Relaxed structures from a DFT study of the Si vacancy at the Si core of the basal 90° Shockley partial in SiC (P63mc)

They can include metastable forms and reference structures, such as a clean host or a free molecule. Learned potentials proposed many of the starting structures, and made any amorphous part.

The defect in the dipole's cell (C448Si447), relaxed in r2SCAN:
895
Lattice="19.5304 -20.1947 -1.4829 17.7455 20.1947 1.5496 0 0 12.3107" pbc="T T T"
C 7.001 -2.98 -0.082
Si 5.321 -2.255 -0.098
C 19.089 -17.963 -0.016
Si 20.893 -17.344 -0.022
C 20.981 -15.451 -0.001
C 15.702 -15.389 0.012
Si 17.472 -14.781 0.01
Si 22.775 -14.831 0.002
C 17.507 -12.893 0.024
C 22.813 -12.927 0.025
Si 15.744 -12.257 0.025
Si 21.042 -12.287 0.025
Si 26.388 -12.325 0.045
C 10.431 -10.411 0.027
C 15.739 -10.381 0.04
C 21.05 -10.393 0.04
C 26.395 -10.41 0.049
Si 13.964 -9.767 0.038
Si 19.272 -9.757 0.042
Si 24.614 -9.762 0.045
C 8.645 -7.95 0.006
Si 10.418 -7.353 0.039
C 31.767 -5.28 0.044
Si 6.927 -4.853 -0.031
Si 28.147 -4.622 0.035
C 33.644 -2.769 0.023
C 28.105 -2.697 0.01
Si 31.841 -2.109 0.023
C 13.941 -7.89 0.053
C 19.248 -7.861 0.056
C 24.604 -7.849 0.055
C 29.961 -7.833 0.052
Si 15.696 -7.251 0.059
Si 21.02 -7.234 0.058
Si 26.385 -7.203 0.056
C 10.408 -5.504 0.062
C 15.645 -5.368 0.08
C 20.968 -5.343 0.071
C 26.36 -5.292 0.061
Si 12.136 -4.814 0.082
Si 17.394 -4.724 0.079
Si 22.737 -4.703 0.072
C 12.082 -2.929 0.128
C 17.284 -2.832 0.097
C 22.634 -2.809 0.087
Si 15.488 -2.216 0.113
Si 20.811 -2.193 0.09
Si 26.238 -2.129 0.064
C 15.271 -0.331 0.14
C 20.621 -0.308 0.103
C 26.029 -0.247 0.085
Si 18.805 0.321 0.106
Si 24.169 0.361 0.081
Si 10.316 -2.407 0.156
Si 13.44 0.279 0.191
C 9.897 -0.574 0.454
C 8.304 -0.56 1.103
Si 7.883 -2.392 1.443
C 2.912 -0.319 1.425
Si 4.747 0.29 1.374
C 4.932 2.18 1.437
Si 6.776 2.762 1.441
Si 18.251 -17.319 1.532
C 23.655 -15.476 1.537
C 18.334 -15.43 1.545
Si 20.114 -14.808 1.544
Si 7.763 -7.351 1.539
C 7.773 -5.494 1.523
C 4.42 -2.876 1.453
Si 2.694 -2.214 1.46
Si 34.62 -2.17 1.545
C 34.826 -0.274 1.513
Si 36.652 0.343 1.518
Si 28.247 2.998 1.506
C 6.82 4.67 1.496
Si 10.426 10.431 1.544
C 15.789 12.318 1.536
C 21.096 12.281 1.536
Si 17.575 12.937 1.533
Si 22.868 12.885 1.536
Si 12.219 12.992 1.536
C 17.624 14.833 1.515
C 22.899 14.763 1.515
Si 14.051 15.514 1.519
Si 19.417 15.454 1.508
C 19.527 17.353 1.48
Si 17.779 18.001 1.487
Si 14.846 -14.748 1.554
C 25.487 -12.954 1.577
C 14.865 -12.872 1.564
C 20.154 -12.91 1.562
Si 13.096 -12.255 1.564
Si 18.388 -12.273 1.565
Si 23.711 -12.303 1.569
C 13.091 -10.391 1.575
C 18.39 -10.386 1.579
C 23.721 -10.4 1.581
Si 11.314 -9.799 1.569
Si 16.615 -9.753 1.581
Si 21.94 -9.759 1.582
Si 27.287 -9.762 1.591
C 11.301 -7.938 1.578
C 16.588 -7.866 1.596
C 21.923 -7.856 1.594
C 27.285 -7.838 1.594
Si 13.052 -7.29 1.593
Si 18.352 -7.238 1.598
Si 23.701 -7.222 1.596
Si 29.067 -7.188 1.591
C 13.017 -5.417 1.617
C 18.296 -5.352 1.614
C 23.661 -5.323 1.607
C 29.062 -5.261 1.585
Si 9.537 -4.916 1.603
Si 14.752 -4.746 1.623
Si 20.056 -4.715 1.614
Si 25.441 -4.666 1.607
Si 30.862 -4.626 1.582
C 19.945 -2.822 1.627
C 25.368 -2.759 1.625
C 30.871 -2.671 1.574
Si 18.138 -2.201 1.635
Si 23.518 -2.171 1.623
Si 28.983 -2.076 1.57
C 17.947 -0.316 1.646
C 23.338 -0.287 1.632
Si 21.495 0.333 1.629
Si 26.864 0.448 1.589
Si 31.44 0.546 1.558
C 10.517 2.084 1.648
C 15.96 2.202 1.638
C 21.3 2.222 1.613
C 26.538 2.305 1.603
C 31.602 2.37 1.56
Si 12.315 2.767 1.643
Si 17.726 2.835 1.622
Si 23.046 2.861 1.602
Si 33.378 2.933 1.551
C 12.246 4.67 1.6
C 17.632 4.724 1.598
C 22.954 4.746 1.587
C 28.202 4.869 1.58
Si 8.629 5.28 1.561
Si 14.031 5.33 1.597
Si 19.399 5.361 1.591
Si 24.702 5.403 1.574
Si 29.958 5.471 1.559
C 8.637 7.211 1.554
C 13.997 7.239 1.575
C 19.349 7.255 1.574
C 24.661 7.282 1.57
C 29.963 7.339 1.576
Si 12.208 7.862 1.568
Si 17.566 7.879 1.572
Si 22.885 7.883 1.57
Si 28.187 7.924 1.571
C 12.205 9.777 1.552
C 17.55 9.773 1.556
C 22.861 9.759 1.559
Si 15.775 10.412 1.552
Si 21.092 10.392 1.554
Si 26.399 10.38 1.565
C 9.551 -3.086 1.667
C 14.654 -2.854 1.651
Si 12.869 -2.258 1.676
C 28.657 -0.246 1.682
Si 16.128 0.31 1.667
C 12.585 -0.375 1.757
Si 10.71 0.185 1.891
Si 7.486 0.204 2.751
C 5.607 -0.362 2.885
Si 6.926 -4.853 3.047
C 7 -2.979 2.995
Si 5.319 -2.255 2.98
Si 2.054 0.322 2.972
C 7.684 2.101 2.97
C 2.231 2.212 2.995
Si 4.05 2.822 2.984
Si 5.93 5.325 3.036
Si 22.058 15.421 3.045
Si 16.752 15.474 3.05
C 16.853 17.376 3.028
C 19.101 -17.964 3.067
Si 20.899 -17.344 3.059
C 20.985 -15.451 3.079
C 15.701 -15.406 3.088
Si 17.472 -14.788 3.088
Si 22.777 -14.831 3.081
C 17.504 -12.897 3.101
C 22.815 -12.927 3.103
Si 15.742 -12.26 3.105
Si 21.043 -12.286 3.104
Si 26.388 -12.325 3.123
C 10.43 -10.406 3.106
C 15.739 -10.383 3.117
C 21.051 -10.392 3.118
C 26.396 -10.409 3.127
Si 13.965 -9.766 3.117
Si 19.273 -9.756 3.12
Si 24.614 -9.761 3.124
C 8.645 -7.95 3.084
C 13.941 -7.889 3.131
C 19.249 -7.86 3.135
C 24.606 -7.847 3.133
C 29.965 -7.837 3.13
Si 10.417 -7.353 3.117
Si 15.696 -7.25 3.137
Si 21.021 -7.232 3.136
Si 26.387 -7.202 3.135
C 10.408 -5.504 3.14
C 20.969 -5.341 3.149
C 26.366 -5.289 3.144
C 31.785 -5.301 3.107
Si 22.739 -4.699 3.148
Si 28.157 -4.63 3.139
C 33.692 -2.794 3.089
Si 31.917 -2.134 3.086
C 32.223 -0.237 3.052
Si 34.041 0.379 3.064
Si 29.193 0.615 3.083
C 23.927 2.248 3.145
C 34.211 2.262 3.083
C 29.039 2.417 3.116
Si 9.549 2.688 3.139
Si 20.395 2.845 3.148
Si 25.642 2.931 3.123
Si 30.798 3.004 3.115
C 9.532 4.621 3.118
C 14.949 4.709 3.141
C 20.3 4.731 3.13
C 25.581 4.804 3.114
C 30.826 4.854 3.11
Si 11.327 5.293 3.13
Si 16.725 5.352 3.133
Si 22.057 5.371 3.123
Si 27.322 5.471 3.099
C 11.314 7.216 3.109
C 16.679 7.252 3.114
C 22.009 7.259 3.11
C 27.304 7.333 3.111
Si 9.532 7.857 3.094
Si 14.89 7.873 3.111
Si 20.231 7.879 3.11
Si 25.53 7.908 3.108
C 9.535 9.779 3.083
C 14.881 9.776 3.093
C 20.21 9.765 3.095
C 25.512 9.771 3.104
Si 13.101 10.42 3.087
Si 18.439 10.404 3.091
Si 23.739 10.382 3.096
C 13.114 12.338 3.071
C 18.45 12.302 3.074
C 23.735 12.257 3.08
Si 20.228 12.918 3.071
Si 14.906 12.956 3.07
C 20.275 14.809 3.05
C 14.947 14.859 3.053
C 15.645 -5.368 3.157
Si 12.136 -4.814 3.16
Si 17.394 -4.723 3.157
C 12.081 -2.929 3.205
C 17.284 -2.831 3.174
C 22.636 -2.803 3.159
C 28.131 -2.704 3.151
Si 10.316 -2.407 3.234
Si 15.488 -2.216 3.19
Si 20.813 -2.191 3.162
Si 26.259 -2.107 3.177
C 15.272 -0.331 3.216
C 20.631 -0.307 3.166
C 26.066 -0.215 3.206
Si 18.81 0.322 3.176
Si 24.179 0.369 3.175
C 13.26 2.171 3.193
C 18.638 2.213 3.16
Si 15.037 2.817 3.173
Si 13.44 0.28 3.268
C 9.896 -0.574 3.532
C 8.304 -0.56 4.181
C 4.419 -2.875 4.531
Si 7.882 -2.392 4.521
Si 2.692 -2.214 4.539
C 2.907 -0.318 4.506
Si 4.744 0.29 4.453
C 4.931 2.18 4.516
Si 6.776 2.762 4.519
C 17.978 19.896 4.54
Si 18.249 -17.324 4.612
C 23.655 -15.477 4.616
C 18.333 -15.434 4.623
Si 14.841 -14.759 4.628
Si 20.113 -14.809 4.622
C 14.862 -12.879 4.64
C 20.153 -12.911 4.639
Si 13.096 -12.255 4.642
Si 18.386 -12.276 4.642
Si 23.712 -12.303 4.647
Si 11.314 -9.798 4.648
Si 7.762 -7.351 4.617
C 7.772 -5.494 4.601
C 30.995 -2.772 4.644
Si 34.641 -2.18 4.627
Si 29.213 -2.09 4.618
C 34.862 -0.282 4.609
C 29.769 -0.233 4.551
Si 36.67 0.341 4.605
Si 31.5 0.401 4.638
C 31.615 2.292 4.632
Si 33.382 2.905 4.632
Si 28.183 3.047 4.647
C 6.82 4.67 4.574
C 28.193 4.887 4.641
Si 8.629 5.28 4.638
Si 24.689 5.418 4.65
Si 29.956 5.478 4.646
C 8.637 7.211 4.632
C 24.655 7.292 4.646
Si 12.208 7.861 4.645
Si 17.568 7.879 4.65
Si 22.881 7.886 4.647
Si 28.183 7.933 4.649
C 12.207 9.776 4.628
C 17.551 9.772 4.633
C 22.859 9.761 4.637
Si 10.428 10.429 4.621
Si 15.775 10.411 4.629
Si 21.09 10.394 4.632
Si 26.397 10.381 4.643
C 15.789 12.316 4.611
C 21.094 12.283 4.614
Si 17.575 12.935 4.609
Si 22.866 12.886 4.614
Si 12.227 12.98 4.606
C 17.625 14.831 4.59
C 22.898 14.763 4.592
Si 14.071 15.497 4.592
Si 19.418 15.453 4.584
C 19.529 17.352 4.555
Si 17.783 18 4.561
C 25.487 -12.954 4.655
C 13.091 -10.392 4.652
C 18.389 -10.388 4.656
C 23.722 -10.399 4.66
Si 16.615 -9.755 4.658
Si 21.941 -9.758 4.66
Si 27.288 -9.762 4.669
C 11.301 -7.937 4.656
C 16.588 -7.866 4.673
C 21.924 -7.855 4.673
C 27.29 -7.836 4.672
Si 13.053 -7.29 4.671
Si 18.352 -7.238 4.676
Si 23.702 -7.219 4.674
Si 29.075 -7.194 4.672
C 13.017 -5.417 4.695
C 18.296 -5.351 4.692
C 23.661 -5.319 4.685
C 29.088 -5.268 4.668
Si 9.536 -4.916 4.68
Si 14.752 -4.746 4.701
Si 20.056 -4.713 4.69
Si 25.439 -4.66 4.684
Si 30.913 -4.673 4.659
C 9.551 -3.086 4.745
C 14.654 -2.854 4.728
C 19.946 -2.819 4.701
C 25.354 -2.755 4.7
Si 18.138 -2.2 4.711
Si 23.506 -2.166 4.699
C 17.952 -0.314 4.72
C 23.304 -0.282 4.704
Si 16.13 0.31 4.743
Si 21.479 0.335 4.701
C 10.517 2.084 4.725
C 15.961 2.203 4.715
C 21.287 2.223 4.689
C 26.463 2.386 4.694
Si 12.315 2.768 4.72
Si 17.728 2.835 4.698
Si 23.028 2.866 4.68
C 12.246 4.67 4.678
C 17.634 4.724 4.675
C 22.947 4.75 4.664
Si 14.032 5.33 4.674
Si 19.401 5.36 4.668
C 13.998 7.239 4.653
C 19.35 7.254 4.651
C 29.96 7.341 4.652
Si 12.869 -2.257 4.753
C 12.586 -0.375 4.835
Si 26.699 0.544 4.866
Si 10.71 0.185 4.969
Si 7.485 0.204 5.829
Si 28.859 0.558 5.942
C 5.606 -0.362 5.963
C 7.684 2.101 6.048
Si 20.892 -17.346 6.14
Si 6.926 -4.853 6.125
C 6.999 -2.979 6.073
Si 5.319 -2.255 6.058
Si 2.051 0.321 6.059
C 2.231 2.212 6.077
C 29.03 2.404 6.15
Si 4.05 2.822 6.065
Si 5.93 5.325 6.115
C 13.116 12.333 6.149
Si 14.908 12.949 6.148
Si 20.227 12.918 6.149
C 14.955 14.848 6.132
C 20.274 14.809 6.129
Si 22.057 15.421 6.123
Si 16.759 15.469 6.128
C 16.868 17.369 6.107
C 19.091 -17.966 6.152
C 20.981 -15.453 6.157
C 15.693 -15.413 6.162
Si 17.464 -14.793 6.163
Si 22.774 -14.832 6.159
C 17.502 -12.9 6.177
C 22.813 -12.927 6.181
Si 15.74 -12.264 6.181
Si 21.042 -12.288 6.181
Si 26.388 -12.325 6.201
C 10.43 -10.408 6.184
C 15.738 -10.385 6.193
C 21.051 -10.393 6.195
C 26.396 -10.409 6.205
Si 13.964 -9.767 6.194
Si 19.272 -9.757 6.198
Si 24.616 -9.758 6.201
C 8.645 -7.95 6.162
C 13.941 -7.89 6.208
C 19.249 -7.861 6.212
C 24.61 -7.842 6.21
C 29.969 -7.843 6.21
Si 10.418 -7.353 6.195
Si 15.696 -7.25 6.214
Si 21.02 -7.232 6.213
Si 26.393 -7.193 6.211
C 10.408 -5.504 6.218
C 15.645 -5.367 6.235
C 20.967 -5.34 6.226
C 26.376 -5.272 6.216
C 31.8 -5.323 6.199
Si 12.136 -4.814 6.238
Si 17.394 -4.722 6.234
Si 22.736 -4.698 6.225
Si 28.171 -4.599 6.194
C 22.629 -2.801 6.235
C 33.72 -2.812 6.176
C 28.165 -2.62 6.166
Si 20.808 -2.188 6.24
Si 31.957 -2.156 6.18
Si 26.229 -2.092 6.241
C 20.624 -0.303 6.246
C 32.278 -0.267 6.162
Si 34.048 0.359 6.166
C 18.635 2.214 6.24
C 34.216 2.249 6.165
C 23.892 2.252 6.23
Si 9.549 2.688 6.217
Si 20.392 2.845 6.23
Si 25.587 2.975 6.22
Si 30.782 2.964 6.166
C 9.532 4.621 6.195
C 14.95 4.709 6.218
C 20.299 4.732 6.21
C 25.562 4.834 6.198
C 30.823 4.834 6.174
Si 11.327 5.293 6.208
Si 16.726 5.351 6.211
Si 22.056 5.372 6.205
Si 27.311 5.479 6.181
C 11.315 7.216 6.187
C 16.68 7.251 6.192
C 22.009 7.261 6.19
C 27.302 7.337 6.186
Si 9.532 7.856 6.172
Si 14.891 7.873 6.189
Si 20.231 7.879 6.188
Si 25.526 7.909 6.188
C 9.536 9.778 6.161
C 14.882 9.775 6.171
C 20.209 9.765 6.174
C 25.511 9.772 6.182
Si 13.103 10.417 6.165
Si 18.438 10.404 6.17
Si 23.738 10.383 6.174
C 18.449 12.302 6.152
C 23.734 12.258 6.158
C 12.082 -2.929 6.283
C 17.285 -2.83 6.251
Si 10.316 -2.407 6.312
Si 15.489 -2.215 6.267
C 15.274 -0.33 6.293
C 25.871 -0.232 6.34
Si 13.441 0.28 6.345
Si 18.806 0.323 6.254
Si 24.085 0.364 6.278
C 13.26 2.171 6.271
Si 15.038 2.817 6.25
C 9.896 -0.574 6.609
C 8.304 -0.56 7.258
C 29.626 -0.224 7.472
Si 4.745 0.29 7.532
C 4.419 -2.876 7.61
Si 7.882 -2.392 7.598
Si 2.692 -2.214 7.619
C 2.909 -0.319 7.587
Si 31.388 0.394 7.65
C 4.932 2.179 7.594
Si 6.776 2.762 7.598
C 19.529 17.352 7.637
Si 17.782 17.999 7.646
C 17.972 19.896 7.635
Si 18.224 -17.328 7.69
C 23.654 -15.477 7.693
C 18.323 -15.437 7.7
Si 14.835 -14.761 7.703
Si 20.106 -14.812 7.699
C 25.487 -12.955 7.733
C 14.862 -12.88 7.717
C 20.15 -12.913 7.716
Si 13.096 -12.26 7.718
Si 18.384 -12.277 7.719
Si 23.711 -12.303 7.724
C 13.091 -10.394 7.729
C 18.389 -10.389 7.733
C 23.722 -10.399 7.736
Si 11.314 -9.801 7.726
Si 16.615 -9.755 7.735
Si 21.94 -9.759 7.737
Si 27.288 -9.761 7.746
C 11.301 -7.939 7.734
C 21.923 -7.856 7.749
C 27.289 -7.835 7.748
Si 7.763 -7.351 7.694
Si 13.052 -7.291 7.749
Si 29.072 -7.189 7.743
C 7.773 -5.494 7.678
C 29.081 -5.259 7.732
Si 30.905 -4.666 7.733
C 30.974 -2.766 7.714
Si 34.632 -2.177 7.72
Si 29.186 -2.074 7.678
C 34.831 -0.281 7.728
Si 36.649 0.339 7.704
C 31.594 2.283 7.687
C 26.441 2.4 7.747
Si 33.359 2.895 7.7
Si 28.177 3.036 7.696
C 6.82 4.67 7.652
C 22.945 4.752 7.75
C 28.191 4.881 7.705
Si 8.629 5.28 7.716
Si 19.4 5.36 7.748
Si 24.688 5.419 7.747
Si 29.955 5.468 7.714
C 8.637 7.211 7.71
C 13.999 7.238 7.73
C 19.35 7.255 7.73
C 24.655 7.293 7.732
C 29.96 7.335 7.725
Si 12.209 7.861 7.724
Si 17.568 7.879 7.728
Si 22.881 7.887 7.729
Si 28.184 7.928 7.728
C 12.208 9.775 7.707
C 17.551 9.772 7.712
C 22.858 9.762 7.715
Si 10.429 10.426 7.7
Si 15.775 10.41 7.708
Si 21.09 10.394 7.71
Si 26.397 10.38 7.722
C 15.789 12.316 7.693
C 21.093 12.283 7.692
Si 17.574 12.935 7.689
Si 22.866 12.885 7.692
Si 12.233 12.969 7.692
C 17.625 14.83 7.672
C 22.898 14.763 7.67
Si 14.083 15.485 7.675
Si 19.418 15.453 7.664
C 16.588 -7.866 7.75
Si 18.351 -7.238 7.753
Si 23.701 -7.22 7.751
C 13.017 -5.417 7.772
C 18.296 -5.351 7.769
C 23.658 -5.322 7.76
Si 9.537 -4.916 7.758
Si 14.752 -4.746 7.778
Si 20.055 -4.713 7.768
Si 25.436 -4.665 7.759
C 9.551 -3.086 7.822
C 14.655 -2.854 7.806
C 19.944 -2.819 7.78
C 25.343 -2.766 7.767
Si 12.87 -2.257 7.831
Si 18.137 -2.199 7.789
Si 23.494 -2.166 7.778
C 17.949 -0.314 7.799
C 23.26 -0.285 7.815
Si 16.129 0.31 7.821
Si 21.457 0.334 7.798
C 10.518 2.084 7.803
C 15.96 2.203 7.793
C 21.282 2.224 7.776
Si 12.316 2.768 7.798
Si 17.727 2.835 7.778
Si 23.024 2.867 7.774
C 12.246 4.67 7.756
C 17.633 4.724 7.754
Si 14.032 5.33 7.752
C 12.587 -0.375 7.912
Si 26.626 0.55 7.907
Si 10.711 0.185 8.046
Si 7.487 0.204 8.906
Si 28.775 0.563 8.889
C 5.609 -0.363 9.04
Si 5.32 -2.256 9.136
Si 2.05 0.321 9.138
C 7.685 2.101 9.126
Si 4.049 2.822 9.142
C 19.081 -17.966 9.224
Si 20.888 -17.346 9.214
C 20.978 -15.453 9.233
C 15.685 -15.41 9.241
Si 17.458 -14.793 9.24
Si 22.773 -14.832 9.235
C 8.646 -7.951 9.239
Si 6.926 -4.854 9.202
C 7.001 -2.979 9.151
C 28.12 -2.667 9.216
C 2.229 2.211 9.155
C 34.177 2.251 9.246
C 29.027 2.392 9.19
Si 30.764 2.966 9.22
C 30.819 4.836 9.243
Si 5.929 5.325 9.192
Si 9.532 7.856 9.25
C 9.535 9.777 9.239
Si 13.103 10.417 9.246
Si 18.438 10.404 9.248
C 13.117 12.332 9.236
C 18.449 12.303 9.232
C 23.735 12.257 9.236
Si 20.227 12.918 9.228
Si 14.908 12.951 9.232
C 20.274 14.809 9.208
C 14.953 14.85 9.221
Si 22.057 15.421 9.202
Si 16.756 15.471 9.211
C 16.862 17.371 9.194
C 17.502 -12.9 9.255
C 22.813 -12.928 9.257
Si 15.741 -12.26 9.257
Si 21.041 -12.288 9.257
Si 26.388 -12.325 9.278
C 10.431 -10.413 9.261
C 15.739 -10.383 9.27
C 21.05 -10.394 9.272
C 26.396 -10.409 9.281
Si 13.964 -9.768 9.271
Si 19.272 -9.757 9.274
Si 24.614 -9.761 9.278
C 13.941 -7.89 9.286
C 19.248 -7.861 9.289
C 24.606 -7.847 9.287
C 29.964 -7.837 9.285
Si 10.418 -7.354 9.272
Si 15.696 -7.251 9.292
Si 21.019 -7.234 9.29
Si 26.387 -7.2 9.288
C 10.408 -5.504 9.295
C 15.645 -5.368 9.312
C 20.966 -5.342 9.303
C 26.364 -5.288 9.291
C 31.782 -5.304 9.284
Si 12.136 -4.814 9.315
Si 17.394 -4.723 9.312
Si 22.735 -4.702 9.303
Si 28.152 -4.609 9.26
C 17.286 -2.83 9.329
C 22.626 -2.808 9.316
C 33.673 -2.785 9.258
Si 15.489 -2.215 9.346
Si 20.805 -2.19 9.321
Si 26.219 -2.111 9.299
Si 31.885 -2.124 9.265
C 20.609 -0.306 9.336
C 32.062 -0.228 9.278
Si 18.8 0.322 9.338
Si 33.931 0.371 9.258
C 13.26 2.171 9.349
C 18.633 2.214 9.321
C 23.914 2.248 9.315
Si 9.55 2.688 9.294
Si 15.037 2.817 9.329
Si 20.389 2.846 9.313
Si 25.63 2.944 9.311
C 9.532 4.621 9.273
C 14.949 4.709 9.296
C 20.298 4.732 9.291
C 25.576 4.812 9.287
Si 11.327 5.293 9.286
Si 16.725 5.351 9.289
Si 22.055 5.373 9.287
Si 27.325 5.461 9.266
C 11.315 7.216 9.264
C 16.68 7.251 9.27
C 22.008 7.261 9.27
C 27.305 7.327 9.263
Si 14.891 7.873 9.267
Si 20.231 7.879 9.267
Si 25.531 7.906 9.269
C 14.882 9.775 9.25
C 20.209 9.765 9.252
C 25.513 9.77 9.262
Si 23.74 10.382 9.253
C 12.082 -2.929 9.36
Si 10.316 -2.407 9.389
C 15.273 -0.33 9.372
C 25.899 -0.248 9.416
Si 13.441 0.28 9.423
Si 24.104 0.357 9.367
C 9.897 -0.574 9.687
C 8.305 -0.56 10.336
C 29.039 -0.169 10.569
Si 4.748 0.29 10.608
C 4.42 -2.876 10.687
Si 7.883 -2.393 10.676
Si 2.694 -2.214 10.695
C 2.914 -0.319 10.662
C 4.932 2.179 10.671
Si 6.777 2.762 10.675
C 6.82 4.67 10.729
C 22.899 14.763 10.748
Si 19.417 15.454 10.744
C 19.527 17.353 10.717
Si 17.778 18 10.727
C 17.973 19.895 10.717
Si 18.227 -17.323 10.761
C 23.654 -15.477 10.77
C 18.324 -15.433 10.777
Si 20.108 -14.81 10.775
Si 14.842 -14.744 10.782
C 25.487 -12.955 10.81
C 14.87 -12.866 10.796
C 20.151 -12.912 10.793
Si 13.098 -12.26 10.796
Si 18.385 -12.275 10.795
Si 23.711 -12.304 10.801
C 13.091 -10.394 10.807
C 18.389 -10.388 10.81
C 23.721 -10.4 10.813
Si 11.314 -9.801 10.803
Si 16.614 -9.754 10.812
Si 21.939 -9.76 10.814
Si 27.287 -9.762 10.824
C 11.301 -7.939 10.811
C 16.588 -7.866 10.828
C 21.921 -7.858 10.827
C 27.285 -7.838 10.826
Si 7.764 -7.351 10.772
Si 13.052 -7.291 10.826
Si 18.351 -7.238 10.831
Si 23.699 -7.224 10.828
Si 29.066 -7.187 10.82
C 7.773 -5.494 10.755
C 18.296 -5.351 10.847
C 23.655 -5.327 10.838
C 29.063 -5.261 10.807
Si 9.537 -4.916 10.835
Si 20.056 -4.715 10.847
Si 25.433 -4.673 10.835
Si 30.866 -4.631 10.809
C 25.344 -2.776 10.844
C 30.887 -2.701 10.794
Si 34.606 -2.17 10.793
Si 29.037 -2.036 10.758
C 34.795 -0.276 10.782
Si 36.634 0.342 10.769
Si 31.081 0.48 10.791
C 26.54 2.304 10.819
C 31.54 2.318 10.776
Si 23.036 2.865 10.848
Si 33.321 2.898 10.777
Si 28.261 2.971 10.825
C 12.246 4.67 10.833
C 17.632 4.724 10.832
C 22.95 4.75 10.827
C 28.205 4.854 10.779
Si 8.629 5.28 10.794
Si 14.031 5.33 10.83
Si 19.399 5.361 10.826
Si 24.698 5.409 10.824
Si 29.959 5.462 10.796
C 8.637 7.211 10.788
C 13.998 7.239 10.808
C 19.349 7.255 10.808
C 24.659 7.285 10.81
C 29.963 7.334 10.803
Si 12.208 7.861 10.802
Si 17.567 7.879 10.806
Si 22.884 7.884 10.807
Si 28.188 7.921 10.804
C 12.206 9.776 10.787
C 17.55 9.773 10.79
C 22.861 9.76 10.793
Si 10.427 10.429 10.777
Si 15.775 10.412 10.787
Si 21.092 10.393 10.788
Si 26.399 10.379 10.799
C 15.789 12.318 10.774
C 21.095 12.282 10.77
Si 17.574 12.936 10.769
Si 22.867 12.884 10.77
Si 12.225 12.981 10.773
C 17.624 14.832 10.753
Si 14.063 15.503 10.754
C 13.017 -5.417 10.85
Si 14.752 -4.746 10.856
C 9.552 -3.086 10.899
C 14.655 -2.854 10.884
C 19.945 -2.822 10.861
Si 12.869 -2.258 10.908
Si 18.137 -2.2 10.869
Si 23.498 -2.174 10.856
C 17.947 -0.315 10.882
C 23.269 -0.293 10.889
Si 16.128 0.31 10.902
Si 21.464 0.332 10.876
Si 26.895 0.452 10.889
C 10.518 2.084 10.881
C 15.959 2.202 10.872
C 21.291 2.223 10.854
Si 12.315 2.767 10.876
Si 17.726 2.835 10.857
C 12.586 -0.375 10.99
Si 10.71 0.185 11.124
Si 7.487 0.204 11.984
C 5.609 -0.362 12.117
Si 2.052 0.321 12.207
C 7.685 2.101 12.203
C 2.229 2.211 12.228
Si 4.049 2.822 12.218
C 32.014 -0.211 12.304
Si 33.942 0.386 12.302
C 34.174 2.262 12.315
C 29.055 2.438 12.335
Si 30.724 2.993 12.319
C 30.84 4.867 12.335
Si 5.929 5.325 12.269
Si 27.342 5.444 12.335
C 11.314 7.216 12.342
C 16.678 7.252 12.347
C 22.008 7.259 12.346
C 27.311 7.316 12.342
Si 9.532 7.857 12.327
Si 14.89 7.874 12.344
Si 20.231 7.879 12.344
Si 25.537 7.902 12.344
C 9.535 9.779 12.316
C 14.88 9.776 12.328
C 20.21 9.765 12.329
C 25.516 9.767 12.338
Si 13.101 10.421 12.324
Si 18.439 10.404 12.326
Si 23.742 10.38 12.33
C 13.112 12.34 12.314
C 18.451 12.302 12.309
C 23.736 12.256 12.313
Si 20.228 12.918 12.305
Si 14.904 12.958 12.309
C 20.276 14.809 12.285
C 14.943 14.862 12.297
Si 22.059 15.421 12.279
Si 16.749 15.476 12.288
C 16.845 17.378 12.27
C 13.259 2.171 12.427
C 18.636 2.213 12.398
C 23.942 2.244 12.378
Si 9.549 2.688 12.372
Si 15.037 2.817 12.407
Si 20.394 2.845 12.387
Si 25.675 2.904 12.365
C 9.532 4.621 12.351
C 14.948 4.709 12.374
C 20.299 4.732 12.367
C 25.594 4.784 12.352
Si 11.327 5.293 12.363
Si 16.724 5.352 12.367
Si 22.056 5.371 12.361
C 17.975 19.896 13.777
